Relaxed crystal structures

LiBO2 (P21/c), relaxed in PBE:
{"group": "P2_1/c", "cell": {"a": 5.69, "b": 4.394, "c": 6.702, "beta": 109.42}, "sites": [["Li", "4e", 0.0599, 0.2158, 0.1444], ["B", "4e", 0.3731, 0.6811, 0.2204], ["O", "4e", 0.1383, 0.7207, 0.6652], ["O", "4e", 0.4122, 0.1381, 0.7324]]}

Li2MoO4 (Fd-3m), relaxed in PBE:
{"group": "Fd-3m", "origin": 2, "cell": {"a": 8.519}, "sites": [["Mo", "8a", 0.125, 0.125, 0.125], ["Li", "16d", 0.5, 0.5, 0.5], ["O", "32e", 0.246, 0.246, 0.246]]}

Li3VO4 (P2/c), relaxed in PBE:
{"group": "P2/c", "cell": {"a": 5.049, "b": 5.9, "c": 4.937, "beta": 108.66}, "sites": [["V", "2e", 0, 0.1679, 0.25], ["Li", "2e", 0, 0.6391, 0.25], ["Li", "2f", 0.5, 0.8821, 0.25], ["Li", "2f", 0.5, 0.3695, 0.25], ["O", "4g", 0.2199, 0.1117, 1.0188], ["O", "4g", 0.2347, 0.3554, 0.4774]]}
